Relaxed crystal structures

Nb2Mn9Ge8 (Pnma), relaxed in r2SCAN:
{"group": "Pnma", "cell": {"a": 13.427, "b": 5.143, "c": 16.114}, "sites": [["Nb", "4c", 0.1345, 0.25, 0.0434], ["Nb", "4c", 0.2511, 0.25, 0.4716], ["Mn", "4c", 0.0459, 0.25, 0.5942], ["Mn", "4c", 0.189, 0.25, 0.7486], ["Mn", "4c", 0.365, 0.25, 0.6557], ["Mn", "4c", 0.3763, 0.25, 0.9929], ["Mn", "4c", 0.4317, 0.25, 0.1964], ["Mn", "8d", 0.0601, 0.4992, 0.8788], ["Mn", "8d", 0.1327, 0.5055, 0.327], ["Ge", "4c", 0.0067, 0.25, 0.7452], ["Ge", "4c", 0.0496, 0.25, 0.4371], ["Ge", "4c", 0.0817, 0.25, 0.1989], ["Ge", "4c", 0.2274, 0.25, 0.9001], ["Ge", "4c", 0.2955, 0.25, 0.3071], ["Ge", "4c", 0.4456, 0.25, 0.5171], ["Ge", "8d", 0.2122, -0.0049, 0.6169]]}
